Relaxed point defects in In3AlO6 (R3)

Each is one defect in a periodic cell, named by the atoms that it adds and removes. Nearby atoms may have rearranged, and its site needn't be the most stable one. Unless it was free, the lattice is the bulk crystal's, which may come from another functional.

One interstitial In atom (Al8In25O48, charge +1), loosely relaxed in r2SCAN:
81
Lattice="-5.3265 -9.2257 0 -10.6529 0 0 -5.3265 -3.0752 -9.3814" pbc="T T T"
Al -15.965 -9.233 -9.194
Al -13.315 -4.576 -9.197
Al -8.024 -4.609 -9.196
Al -10.666 -9.208 -8.775
O -15.23 -7.682 -8.406
O -7.053 -6.025 -8.406
O -15.026 -4.711 -8.405
O -14.992 -10.56 -8.218
O -17.564 -9.385 -8.163
O -12.386 -5.89 -8.173
O -9.659 -4.783 -8.214
O -12.654 -3.07 -8.214
O -7.352 -3.141 -8.175
O -9.621 -10.521 -8.045
O -12.318 -9.455 -8.046
O -10.051 -7.655 -8.04
In -13.311 -7.673 -7.485
In -8.007 -7.695 -7.495
In -10.662 -3.061 -7.494
In -5.345 -3.047 -7.493
In -15.989 -6.139 -7.176
In -13.339 -10.773 -6.652
In -18.628 -10.752 -6.644
In -10.679 -6.112 -6.648
O -14.016 -8.981 -5.817
O -17.02 -7.538 -5.813
O -8.784 -6.431 -5.827
O -14.275 -6.334 -5.796
O -6.041 -4.552 -5.816
O -14.52 -3.011 -5.82
O -9.195 -2.999 -5.753
O -11.461 -11.072 -5.74
O -16.779 -11.044 -5.748
O -8.659 -8.977 -5.739
O -11.878 -7.588 -5.734
O -11.354 -4.369 -5.747
In -15.969 -9.261 -5.07
In -10.669 -9.209 -5.087
In -13.303 -4.563 -5.065
In -8.062 -4.592 -5.077
Al -8.113 -7.676 -4.453
In -5.374 -6.131 -4.473
Al -10.666 -3.064 -4.451
Al -13.279 -7.764 -4.446
Al -5.283 -2.964 -4.447
O -12.293 -9.073 -3.561
O -7.01 -8.964 -3.555
O -14.891 -8.052 -3.589
O -9.729 -7.869 -3.561
O -7.546 -6.133 -3.608
O -4.235 -4.217 -3.589
O -6.947 -3.275 -3.557
O -4.642 -1.459 -3.564
O -12.704 -6.169 -3.546
O -9.709 -4.388 -3.514
O -12.288 -3.216 -3.511
O -9.989 -1.578 -3.51
In -10.683 -6.144 -2.81
In -7.978 -1.543 -2.812
In -2.671 -1.494 -2.811
In -5.266 -6.151 -2.057
In -7.977 -4.647 -2.051
In -15.957 -9.203 -2.046
In -10.66 -9.211 -2.01
In -13.342 -4.567 -2.046
O -8.795 -9.477 -1.073
O -14.083 -9.447 -1.097
O -11.36 -7.468 -1.069
O -9.143 -6.132 -1.101
O -11.471 -4.911 -1.134
O -8.641 -2.855 -1.136
O -3.427 -2.833 -1.097
O -6.492 -1.467 -1.07
O -11.853 -1.436 -1.134
O -5.944 -7.62 -0.715
O -3.715 -5.919 -0.688
O -6.286 -4.875 -0.724
In -10.649 -3.064 -0.701
In -13.286 -7.676 -0.277
In -8.004 -7.702 -0.29
In -5.355 -3.039 -0.284

One interstitial In atom (Al8In25O48, charge +2, atomic moments summing to 0.8 μB), loosely relaxed in r2SCAN:
81
Lattice="-5.3265 -9.2257 0 -10.6529 0 0 -5.3265 -3.0752 -9.3814" pbc="T T T"
Al -15.964 -9.238 -9.194
Al -13.314 -4.565 -9.195
Al -8.032 -4.609 -9.194
Al -10.661 -9.212 -8.819
O -15.195 -7.691 -8.435
O -7.079 -6.048 -8.435
O -15.036 -4.67 -8.433
O -14.994 -10.542 -8.195
O -17.582 -9.395 -8.178
O -12.367 -5.888 -8.179
O -9.644 -4.795 -8.193
O -12.668 -3.073 -8.195
O -7.36 -3.125 -8.18
O -9.631 -10.529 -8.059
O -12.315 -9.445 -8.056
O -10.034 -7.662 -8.057
In -13.288 -7.661 -7.479
In -8.004 -7.714 -7.478
In -10.66 -3.062 -7.49
In -5.365 -3.036 -7.479
In -15.987 -6.136 -7.297
In -18.656 -10.781 -6.636
In -13.348 -10.731 -6.635
In -10.633 -6.127 -6.636
O -17.007 -7.573 -5.866
O -14.235 -6.306 -5.862
O -6.069 -4.542 -5.869
O -16.81 -11.072 -5.735
O -11.472 -11.068 -5.724
O -8.653 -8.992 -5.725
O -14.041 -8.942 -5.712
O -11.858 -7.583 -5.722
O -8.736 -6.425 -5.715
O -11.305 -4.385 -5.734
O -14.533 -3.05 -5.712
O -9.195 -2.96 -5.734
In -16.001 -9.29 -5.074
In -10.662 -9.213 -5.055
In -13.252 -4.574 -5.073
In -8.058 -4.552 -5.074
In -5.338 -6.139 -4.672
Al -10.662 -3.063 -4.451
Al -13.267 -7.713 -4.431
Al -8.063 -7.707 -4.431
Al -5.328 -2.991 -4.429
O -6.978 -8.984 -3.558
O -12.7 -6.135 -3.555
O -6.978 -3.291 -3.557
O -12.316 -9.025 -3.532
O -9.672 -7.872 -3.531
O -15.002 -7.729 -3.51
O -7.211 -6.192 -3.514
O -4.447 -4.486 -3.513
O -9.673 -4.406 -3.51
O -12.318 -3.245 -3.507
O -9.992 -1.534 -3.509
O -4.668 -1.512 -3.531
In -10.681 -6.166 -2.806
In -7.963 -1.528 -2.808
In -2.685 -1.492 -2.807
In -5.33 -6.138 -2.15
In -15.971 -9.219 -2.007
In -10.661 -9.213 -1.983
In -13.328 -4.582 -2.007
In -8.009 -4.613 -2.007
O -8.798 -9.486 -1.066
O -14.077 -9.422 -1.13
O -11.358 -7.464 -1.066
O -9.132 -6.149 -1.129
O -11.455 -4.924 -1.135
O -8.652 -2.82 -1.135
O -3.448 -2.844 -1.13
O -6.5 -1.464 -1.065
O -11.876 -1.446 -1.134
O -5.963 -7.575 -0.791
O -3.774 -5.962 -0.788
O -6.263 -4.879 -0.789
In -10.66 -3.064 -0.756
In -13.289 -7.672 -0.277
In -8.012 -7.708 -0.278
In -5.355 -3.034 -0.277

O in place of one Al atom (Al7In24O49, charge +1, atomic moments summing to 1.8 μB), loosely relaxed in r2SCAN:
80
Lattice="-5.3265 -9.2257 0 -10.6529 0 0 -5.3265 -3.0752 -9.3814" pbc="T T T"
Al -15.966 -9.228 -9.154
Al -10.653 -9.194 -9.168
Al -13.331 -4.614 -9.135
Al -7.994 -4.608 -9.145
O -9.61 -10.501 -8.282
O -17.63 -9.361 -8.253
O -12.323 -9.373 -8.297
O -9.978 -7.679 -8.254
O -15.004 -10.574 -8.207
O -15.274 -7.704 -8.239
O -12.33 -5.943 -8.204
O -6.982 -5.935 -8.187
O -15.01 -4.774 -8.186
O -9.64 -4.817 -8.221
O -12.642 -3.081 -8.218
O -7.312 -3.114 -8.203
In -13.275 -7.7 -7.462
In -7.997 -7.654 -7.473
In -10.633 -3.096 -7.468
In -5.314 -2.977 -7.509
In -18.574 -10.645 -6.751
In -15.921 -6.228 -6.751
In -13.338 -10.747 -6.703
In -10.647 -6.193 -6.707
O -14.292 -3.09 -6.052
O -11.44 -10.955 -6.007
O -16.775 -11.031 -5.752
O -14.029 -9.001 -5.759
O -8.685 -8.979 -5.769
O -17.136 -7.607 -5.757
O -14.089 -6.43 -5.774
O -8.777 -6.407 -5.772
O -11.283 -4.411 -5.762
O -11.804 -7.648 -5.734
O -9.165 -3 -5.748
O -5.985 -4.468 -5.618
In -13.224 -4.647 -5.117
In -10.661 -9.331 -5.02
In -15.984 -9.218 -5.025
In -8.093 -4.614 -4.991
Al -13.317 -7.699 -4.468
Al -8.013 -7.683 -4.469
O -5.333 -3.747 -4.513
Al -10.673 -3.049 -4.462
O -4.475 -4.624 -3.81
O -12.383 -3.277 -3.564
O -12.355 -9.012 -3.514
O -6.995 -8.999 -3.521
O -14.97 -7.888 -3.522
O -9.658 -7.824 -3.549
O -7.37 -6.151 -3.522
O -12.69 -6.122 -3.527
O -9.73 -4.398 -3.497
O -7.313 -3.303 -3.456
O -10.018 -1.546 -3.505
O -4.605 -1.347 -3.441
In -10.669 -6.171 -2.79
In -2.673 -1.511 -2.782
In -5.429 -6.281 -2.74
In -8.018 -1.467 -2.741
In -16.003 -9.265 -1.994
In -10.635 -9.207 -1.99
In -13.249 -4.606 -1.977
In -8.045 -4.629 -1.909
O -14.499 -6.061 -1.158
O -11.368 -7.467 -1.068
O -9.177 -6.133 -1.062
O -11.414 -4.881 -1.064
O -6.112 -4.875 -1.12
O -3.374 -2.893 -1.092
O -11.851 -1.508 -1.075
O -14.148 -9.496 -1.031
O -8.788 -9.503 -1.012
O -6.017 -7.507 -1.039
O -8.699 -2.847 -1.017
O -6.52 -1.452 -1.047
In -13.339 -7.668 -0.397
In -5.341 -3.052 -0.369
In -7.991 -7.707 -0.328
In -10.656 -3.059 -0.346

O in place of one Al atom (Al7In24O49, charge -1, atomic moments summing to 1.8 μB), loosely relaxed in r2SCAN:
80
Lattice="-5.3265 -9.2257 0 -10.6529 0 0 -5.3265 -3.0752 -9.3814" pbc="T T T"
Al -15.989 -9.221 -9.168
Al -10.659 -9.238 -9.152
Al -13.327 -4.619 -9.158
Al -7.99 -4.615 -9.139
O -15.018 -10.583 -8.253
O -12.352 -9.366 -8.296
O -7.033 -6.007 -8.292
O -12.589 -3.084 -8.314
O -7.344 -3.08 -8.257
O -9.68 -10.576 -8.227
O -17.636 -9.383 -8.217
O -15.302 -7.72 -8.222
O -10.001 -7.693 -8.21
O -12.31 -5.94 -8.239
O -14.97 -4.788 -8.233
O -9.647 -4.802 -8.239
In -13.304 -7.665 -7.483
In -8.017 -7.674 -7.456
In -10.659 -3.093 -7.465
In -5.334 -3.08 -7.27
In -13.379 -10.755 -6.748
In -18.598 -10.728 -6.739
In -15.977 -6.203 -6.723
In -10.648 -6.115 -6.693
O -11.521 -10.864 -5.936
O -6.117 -4.528 -5.935
O -14.315 -3.033 -5.942
O -16.75 -11.025 -5.775
O -14.022 -9.003 -5.762
O -17.164 -7.669 -5.763
O -11.84 -7.59 -5.789
O -14.118 -6.439 -5.764
O -11.384 -4.393 -5.77
O -9.173 -3.031 -5.769
O -8.7 -9.022 -5.745
O -8.802 -6.425 -5.737
In -10.697 -9.192 -5.148
In -15.972 -9.231 -5.027
In -13.378 -4.598 -5.035
In -7.927 -4.585 -5.019
Al -13.318 -7.682 -4.478
Al -8 -7.703 -4.47
Al -10.655 -3.099 -4.485
O -5.097 -2.709 -3.98
O -12.297 -9.056 -3.553
O -9.713 -4.449 -3.552
O -7.004 -9.04 -3.525
O -14.962 -7.885 -3.52
O -9.671 -7.945 -3.534
O -12.6 -6.212 -3.546
O -7.341 -6.21 -3.519
O -12.287 -3.263 -3.533
O -10.012 -1.551 -3.523
O -4.587 -1.553 -3.535
O -4.138 -4.631 -3.425
O -7.236 -3.334 -3.425
In -10.642 -6.163 -2.821
In -5.36 -6.157 -2.784
In -8.007 -1.542 -2.804
In -2.516 -1.562 -2.718
In -15.941 -9.209 -1.992
In -10.704 -9.154 -1.953
In -13.279 -4.667 -1.964
In -8.026 -4.627 -1.965
O -14.079 -9.514 -1.105
O -8.809 -9.51 -1.124
O -6.022 -7.478 -1.089
O -11.396 -7.427 -1.067
O -9.176 -6.133 -1.089
O -11.418 -4.872 -1.065
O -6.118 -4.896 -1.077
O -3.353 -2.853 -1.102
O -6.466 -1.504 -1.131
O -14.489 -6.104 -1.021
O -8.694 -2.866 -1.023
O -11.801 -1.448 -1.047
In -7.977 -7.713 -0.366
In -5.32 -3.093 -0.37
In -13.355 -7.697 -0.329
In -10.646 -3.054 -0.327

O in place of one Al atom (Al7In24O49, charge -3), loosely relaxed in r2SCAN:
80
Lattice="-5.3265 -9.2257 0 -10.6529 0 0 -5.3265 -3.0752 -9.3814" pbc="T T T"
Al -15.965 -9.218 -9.157
Al -10.633 -9.206 -9.193
Al -7.982 -4.585 -9.153
Al -13.322 -4.605 -9.141
O -12.319 -9.379 -8.302
O -6.995 -6.003 -8.309
O -12.607 -3.057 -8.295
O -7.301 -3.067 -8.253
O -15.02 -10.581 -8.224
O -9.667 -10.534 -8.249
O -17.622 -9.347 -8.229
O -15.247 -7.716 -8.232
O -9.995 -7.665 -8.224
O -12.303 -5.94 -8.221
O -14.971 -4.77 -8.183
O -9.635 -4.793 -8.191
In -13.239 -7.695 -7.465
In -8.024 -7.629 -7.454
In -10.673 -3.104 -7.453
In -5.297 -2.997 -7.317
In -18.582 -10.671 -6.751
In -13.394 -10.763 -6.737
In -15.882 -6.248 -6.733
In -10.685 -6.132 -6.636
O -6.427 -4.523 -6.223
O -11.568 -10.944 -5.914
O -14.336 -2.934 -5.945
O -16.755 -10.991 -5.774
O -14.035 -8.998 -5.777
O -8.693 -8.966 -5.767
O -11.759 -7.709 -5.758
O -17.159 -7.626 -5.783
O -13.984 -6.443 -5.801
O -11.444 -4.379 -5.756
O -9.217 -3.019 -5.753
O -8.8 -6.375 -5.739
O -5.433 -4.843 -5.072
In -10.639 -9.382 -4.999
In -15.98 -9.195 -5.021
In -13.498 -4.522 -4.972
In -8.031 -4.558 -4.895
Al -13.273 -7.674 -4.48
Al -8.025 -7.669 -4.46
Al -10.704 -3.06 -4.47
O -14.979 -7.815 -3.561
O -12.37 -9.019 -3.512
O -7.011 -9.013 -3.541
O -9.647 -7.822 -3.53
O -12.596 -6.193 -3.54
O -7.391 -6.193 -3.475
O -9.773 -4.402 -3.512
O -12.288 -3.2 -3.512
O -9.993 -1.515 -3.533
O -7.238 -3.345 -3.38
O -4.626 -1.318 -3.387
O -4.077 -4.473 -3.259
In -5.353 -6.028 -2.89
In -10.654 -6.154 -2.81
In -7.977 -1.539 -2.789
In -2.695 -1.543 -2.784
In -15.979 -9.176 -2.035
In -10.652 -9.181 -1.975
In -13.234 -4.631 -1.906
In -8.031 -4.608 -1.916
O -14.133 -9.502 -1.079
O -11.366 -7.445 -1.058
O -6.009 -7.431 -1.121
O -9.164 -6.118 -1.052
O -6.113 -4.867 -1.057
O -11.817 -1.43 -1.089
O -8.796 -9.47 -1.011
O -14.462 -6.09 -1.013
O -11.381 -4.865 -1.047
O -8.706 -2.847 -0.987
O -3.327 -2.828 -1.017
O -6.51 -1.465 -1.044
In -13.338 -7.697 -0.363
In -7.945 -7.692 -0.363
In -5.306 -3.052 -0.379
In -10.663 -3.01 -0.341

O in place of one Al atom (Al7In24O49, charge -5), loosely relaxed in r2SCAN:
80
Lattice="-5.3265 -9.2257 0 -10.6529 0 0 -5.3265 -3.0752 -9.3814" pbc="T T T"
Al -8.043 -4.614 -9.165
Al -15.991 -9.222 -9.144
Al -10.685 -9.231 -9.147
Al -13.389 -4.537 -8.963
O -12.114 -3.05 -8.792
O -15.197 -4.934 -8.393
O -12.359 -9.379 -8.273
O -7.09 -6.018 -8.296
O -14.998 -10.555 -8.203
O -9.697 -10.529 -8.205
O -17.657 -9.409 -8.16
O -15.296 -7.768 -8.206
O -10.063 -7.69 -8.204
O -9.673 -4.85 -8.177
O -7.308 -3.112 -8.197
O -12.376 -5.946 -8.133
In -8.07 -7.672 -7.47
In -13.312 -7.69 -7.415
In -10.624 -3.098 -7.381
In -5.291 -3.102 -7.325
O -13.809 -3.526 -7.098
In -15.974 -6.242 -6.806
In -13.327 -10.748 -6.707
In -18.675 -10.711 -6.581
In -10.698 -6.159 -6.573
O -11.463 -10.916 -5.938
O -5.944 -4.535 -5.898
O -16.716 -11.035 -5.767
O -14.053 -9.006 -5.753
O -8.772 -8.883 -5.792
O -17.164 -7.658 -5.784
O -8.75 -6.317 -5.78
O -11.806 -7.714 -5.709
O -14.115 -6.407 -5.749
O -11.415 -4.384 -5.708
O -9.139 -3.03 -5.738
In -13.567 -4.349 -5.105
In -16.003 -9.225 -5.005
In -7.816 -4.543 -5.032
O -3.459 -2.276 -4.862
In -10.64 -9.411 -4.783
Al -8.027 -7.655 -4.487
Al -13.317 -7.661 -4.446
Al -10.666 -3.133 -4.409
O -9.609 -7.798 -3.564
O -9.704 -4.492 -3.556
O -7.05 -9.043 -3.548
O -15.017 -7.878 -3.517
O -12.628 -6.196 -3.539
O -7.302 -6.194 -3.539
O -9.997 -1.547 -3.518
O -12.473 -9.007 -3.45
O -4.19 -4.587 -3.43
O -7.211 -3.354 -3.439
O -12.167 -3.294 -3.348
O -4.895 -1.228 -3.034
In -2.857 -1.61 -2.924
In -10.672 -6.197 -2.828
In -5.344 -6.132 -2.789
In -7.994 -1.588 -2.757
In -16.027 -9.258 -2.007
In -13.293 -4.655 -2.038
In -8.056 -4.626 -2
In -10.867 -9.256 -1.536
O -6.038 -7.493 -1.07
O -11.414 -7.337 -1.108
O -9.176 -6.124 -1.062
O -8.835 -2.926 -1.103
O -3.407 -2.886 -1.06
O -6.692 -1.734 -1.054
O -1.305 -1.439 -1.126
O -14.193 -9.484 -0.967
O -14.504 -6.078 -1.002
O -11.488 -4.909 -1.005
O -6.168 -4.93 -1.048
O -8.88 -9.471 -0.892
In -10.783 -3.056 -0.483
In -13.369 -7.66 -0.276
In -7.993 -7.703 -0.336
In -5.357 -3.119 -0.338

O in place of one Al atom (Al7In24O49, charge +2, atomic moments summing to 2.6 μB), loosely relaxed in r2SCAN:
80
Lattice="-5.3265 -9.2257 0 -10.6529 0 0 -5.3265 -3.0752 -9.3814" pbc="T T T"
Al -15.969 -9.229 -9.152
Al -10.644 -9.198 -9.16
Al -13.329 -4.625 -9.142
Al -7.998 -4.616 -9.147
O -9.611 -10.502 -8.266
O -17.631 -9.363 -8.251
O -15.004 -10.586 -8.218
O -12.301 -9.401 -8.236
O -15.274 -7.713 -8.241
O -9.979 -7.684 -8.245
O -12.332 -5.948 -8.204
O -6.986 -5.932 -8.186
O -15.001 -4.799 -8.2
O -9.642 -4.812 -8.228
O -12.653 -3.091 -8.214
O -7.316 -3.111 -8.197
In -5.297 -3.005 -7.582
In -13.289 -7.696 -7.456
In -7.993 -7.658 -7.475
In -10.643 -3.098 -7.467
In -13.361 -10.762 -6.705
In -18.577 -10.645 -6.743
In -15.932 -6.225 -6.746
In -10.636 -6.175 -6.717
O -14.302 -3.111 -6.089
O -11.394 -10.907 -6.032
O -16.773 -11.034 -5.755
O -14.012 -9.012 -5.751
O -8.682 -8.978 -5.762
O -17.134 -7.611 -5.751
O -14.107 -6.436 -5.766
O -8.781 -6.416 -5.757
O -11.281 -4.41 -5.757
O -11.82 -7.608 -5.734
O -9.161 -3.005 -5.742
O -5.99 -4.425 -5.645
In -13.224 -4.656 -5.126
In -15.976 -9.223 -5.027
In -10.662 -9.224 -5.043
In -8.091 -4.623 -4.986
Al -13.327 -7.691 -4.456
Al -7.993 -7.685 -4.47
O -5.328 -3.727 -4.516
Al -10.675 -3.056 -4.459
O -4.474 -4.621 -3.811
O -12.394 -3.275 -3.574
O -12.338 -9.012 -3.517
O -6.996 -9.001 -3.517
O -14.971 -7.893 -3.511
O -9.649 -7.855 -3.533
O -7.366 -6.153 -3.517
O -12.69 -6.123 -3.524
O -9.729 -4.403 -3.489
O -7.284 -3.288 -3.471
O -10.025 -1.552 -3.506
O -4.603 -1.329 -3.492
In -10.676 -6.165 -2.781
In -2.644 -1.517 -2.772
In -5.427 -6.281 -2.727
In -8.031 -1.465 -2.741
In -15.997 -9.261 -1.991
In -10.663 -9.197 -1.96
In -13.253 -4.61 -1.977
In -8.051 -4.631 -1.916
O -14.507 -6.059 -1.15
O -11.374 -7.461 -1.065
O -9.178 -6.141 -1.065
O -11.418 -4.884 -1.063
O -6.134 -4.892 -1.091
O -3.384 -2.886 -1.113
O -11.847 -1.503 -1.062
O -6.514 -1.46 -1.051
O -14.148 -9.491 -1.021
O -8.794 -9.508 -1.037
O -6.017 -7.515 -1.013
O -8.694 -2.846 -1.031
In -13.34 -7.66 -0.388
In -5.343 -3.066 -0.36
In -7.995 -7.709 -0.332
In -10.654 -3.07 -0.346

O in place of one Al atom (Al7In24O49, charge -2, atomic moments summing to 0.9 μB), loosely relaxed in r2SCAN:
80
Lattice="-5.3265 -9.2257 0 -10.6529 0 0 -5.3265 -3.0752 -9.3814" pbc="T T T"
Al -15.987 -9.226 -9.188
Al -10.651 -9.232 -9.168
Al -13.324 -4.619 -9.163
Al -7.982 -4.609 -9.144
O -15.024 -10.589 -8.262
O -12.341 -9.374 -8.302
O -7.016 -6.001 -8.288
O -12.305 -5.95 -8.259
O -9.647 -4.808 -8.256
O -12.602 -3.078 -8.305
O -9.688 -10.573 -8.227
O -17.634 -9.377 -8.237
O -15.29 -7.728 -8.245
O -9.998 -7.686 -8.247
O -14.963 -4.785 -8.226
O -7.322 -3.091 -8.236
In -13.291 -7.67 -7.497
In -8.022 -7.671 -7.479
In -10.662 -3.108 -7.483
In -5.327 -3.084 -7.228
In -13.391 -10.762 -6.754
In -18.595 -10.722 -6.747
In -15.964 -6.226 -6.742
In -10.656 -6.133 -6.722
O -11.572 -10.919 -5.9
O -6.08 -4.567 -5.909
O -14.329 -2.974 -5.9
O -16.746 -11.027 -5.789
O -14.031 -9.004 -5.784
O -8.701 -9.002 -5.773
O -17.163 -7.678 -5.782
O -11.812 -7.637 -5.803
O -14.093 -6.449 -5.791
O -8.793 -6.407 -5.771
O -11.408 -4.405 -5.794
O -9.192 -3.047 -5.792
In -10.686 -9.28 -5.127
In -13.416 -4.575 -5.051
In -15.974 -9.235 -5.035
In -7.913 -4.575 -5.038
Al -13.299 -7.691 -4.496
Al -8.009 -7.695 -4.491
Al -10.665 -3.11 -4.5
O -12.312 -9.048 -3.554
O -9.656 -7.912 -3.554
O -12.593 -6.222 -3.567
O -9.734 -4.46 -3.573
O -7.003 -9.036 -3.538
O -14.962 -7.889 -3.542
O -7.345 -6.212 -3.534
O -12.288 -3.258 -3.539
O -10.011 -1.555 -3.539
O -4.546 -1.36 -3.467
O -4.123 -4.66 -3.436
O -7.304 -3.347 -3.43
O -5.156 -2.669 -3.314
In -10.646 -6.172 -2.845
In -5.361 -6.153 -2.809
In -7.998 -1.538 -2.806
In -2.538 -1.56 -2.732
In -15.947 -9.208 -2.012
In -10.667 -9.155 -1.959
In -13.273 -4.676 -1.992
In -8.051 -4.634 -1.981
O -14.098 -9.51 -1.106
O -8.787 -9.501 -1.072
O -6.018 -7.474 -1.104
O -11.397 -7.437 -1.078
O -9.175 -6.147 -1.096
O -11.413 -4.872 -1.082
O -6.132 -4.898 -1.089
O -3.309 -2.862 -1.08
O -6.491 -1.46 -1.091
O -11.795 -1.445 -1.06
O -14.483 -6.106 -1.026
O -8.698 -2.866 -1.023
In -5.311 -3.078 -0.462
In -7.96 -7.71 -0.355
In -13.357 -7.704 -0.334
In -10.65 -3.05 -0.337

O in place of one Al atom (Al7In24O49, charge -4, atomic moments summing to 0.9 μB), loosely relaxed in r2SCAN:
80
Lattice="-5.3265 -9.2257 0 -10.6529 0 0 -5.3265 -3.0752 -9.3814" pbc="T T T"
Al -13.362 -4.628 -9.167
Al -8.026 -4.612 -9.178
Al -16.002 -9.225 -9.139
Al -10.669 -9.231 -9.133
O -12.488 -3.075 -8.468
O -15.074 -4.845 -8.357
O -12.358 -9.387 -8.278
O -7.048 -6 -8.298
O -15.036 -10.587 -8.224
O -9.706 -10.561 -8.184
O -17.656 -9.385 -8.181
O -15.287 -7.738 -8.219
O -10.032 -7.679 -8.215
O -12.354 -5.954 -8.199
O -9.676 -4.823 -8.209
O -7.334 -3.109 -8.228
In -8.04 -7.651 -7.458
In -13.291 -7.684 -7.433
In -10.687 -3.123 -7.43
In -5.373 -3.098 -7.288
In -15.938 -6.222 -6.769
In -13.397 -10.757 -6.732
In -18.667 -10.707 -6.632
In -10.682 -6.163 -6.616
O -14.058 -3.478 -6.621
O -11.56 -10.942 -5.918
O -6.025 -4.561 -5.9
O -16.748 -11.044 -5.777
O -14.063 -9.009 -5.77
O -8.756 -8.881 -5.796
O -17.158 -7.646 -5.777
O -8.769 -6.331 -5.753
O -9.177 -3.047 -5.759
O -11.797 -7.712 -5.739
O -14.093 -6.433 -5.741
O -11.407 -4.412 -5.717
In -16.012 -9.231 -5.023
In -7.858 -4.539 -5.009
In -10.634 -9.424 -4.903
In -13.483 -4.471 -4.931
O -3.564 -2.198 -4.857
Al -13.314 -7.679 -4.466
Al -8.033 -7.659 -4.476
Al -10.661 -3.127 -4.444
O -7.049 -9.048 -3.55
O -12.413 -9.003 -3.497
O -15.008 -7.883 -3.533
O -9.644 -7.82 -3.518
O -12.632 -6.206 -3.521
O -7.319 -6.204 -3.514
O -9.702 -4.463 -3.534
O -9.99 -1.559 -3.541
O -4.191 -4.575 -3.352
O -7.204 -3.356 -3.408
O -12.202 -3.315 -3.398
O -4.837 -1.305 -3.164
In -2.791 -1.612 -2.891
In -10.676 -6.154 -2.818
In -5.346 -6.147 -2.782
In -7.96 -1.561 -2.804
In -16.024 -9.257 -2.032
In -8.04 -4.638 -1.985
In -13.301 -4.659 -1.947
In -10.727 -9.147 -1.823
O -14.164 -9.507 -1.092
O -6.023 -7.495 -1.074
O -11.422 -7.394 -1.055
O -9.184 -6.127 -1.059
O -8.736 -2.895 -1.053
O -3.387 -2.87 -1.051
O -11.903 -1.474 -1.127
O -6.575 -1.538 -1.057
O -8.827 -9.475 -0.98
O -14.497 -6.107 -0.982
O -11.447 -4.895 -1.024
O -6.15 -4.918 -1.038
In -5.357 -3.083 -0.378
In -10.71 -3.047 -0.413
In -13.384 -7.713 -0.295
In -7.978 -7.702 -0.347

O in place of one In atom (Al8In23O49, charge +1, atomic moments summing to 1.7 μB), loosely relaxed in r2SCAN:
80
Lattice="-5.3265 -9.2257 0 -10.6529 0 0 -5.3265 -3.0752 -9.3814" pbc="T T T"
Al -10.631 -9.254 -9.193
Al -13.346 -4.606 -9.171
Al -7.962 -4.579 -9.201
Al -15.973 -9.219 -9.142
O -9.589 -4.635 -8.386
O -9.94 -7.806 -8.326
O -12.447 -5.932 -8.325
O -7.287 -3.06 -8.251
O -9.643 -10.592 -8.226
O -14.974 -10.545 -8.216
O -17.624 -9.417 -8.197
O -12.304 -9.399 -8.233
O -15.318 -7.695 -8.202
O -7.059 -5.949 -8.181
O -15.011 -4.798 -8.228
O -12.634 -3.1 -8.187
In -8.071 -7.699 -7.525
In -13.258 -7.62 -7.519
In -10.613 -3.084 -7.538
In -5.318 -3.076 -7.476
In -18.637 -10.759 -6.704
In -13.289 -10.753 -6.729
In -15.999 -6.164 -6.707
O -10.584 -5.862 -6.284
O -9.304 -6.083 -5.862
O -11.439 -11.049 -5.757
O -13.995 -9.018 -5.751
O -8.692 -8.949 -5.756
O -6.619 -7.59 -5.761
O -14.131 -6.437 -5.759
O -11.177 -4.668 -5.816
O -6.019 -4.411 -5.75
O -14.453 -3.028 -5.753
O -11.426 -1.9 -5.768
O -11.976 -7.807 -5.744
O -9.158 -2.999 -5.749
In -15.993 -9.223 -5.089
In -10.633 -9.25 -5.021
In -13.342 -4.657 -5.027
In -7.955 -4.532 -4.983
Al -5.303 -3.076 -4.458
Al -13.367 -7.7 -4.411
Al -10.543 -2.979 -4.374
Al -7.933 -7.84 -4.342
O -15.033 -7.867 -3.568
O -9.628 -7.852 -3.566
O -12.617 -6.176 -3.563
O -7.388 -6.192 -3.627
O -12.244 -3.32 -3.638
O -4.627 -1.548 -3.552
O -6.96 -9.135 -3.548
O -12.32 -9.02 -3.498
O -9.645 -4.381 -3.511
O -4.323 -4.433 -3.54
O -6.954 -3.254 -3.517
O -9.937 -1.484 -3.534
In -10.632 -6.141 -2.765
In -5.369 -6.134 -2.794
In -2.654 -1.635 -2.779
In -7.94 -1.524 -2.752
In -10.623 -9.26 -1.971
In -15.962 -9.234 -1.989
In -13.351 -4.652 -1.971
In -7.969 -4.568 -1.945
O -8.708 -9.46 -1.163
O -14.107 -9.489 -1.053
O -11.315 -7.484 -1.063
O -6.038 -7.481 -1.106
O -14.481 -6.186 -1.142
O -9.155 -6.062 -1.073
O -11.47 -4.899 -1.062
O -6.102 -4.884 -1.098
O -3.36 -2.878 -1.094
O -8.752 -2.823 -1.129
O -11.81 -1.51 -1.086
O -6.482 -1.496 -1.071
In -7.988 -7.663 -0.355
In -13.278 -7.704 -0.343
In -10.669 -3.097 -0.332
In -5.324 -3.071 -0.095
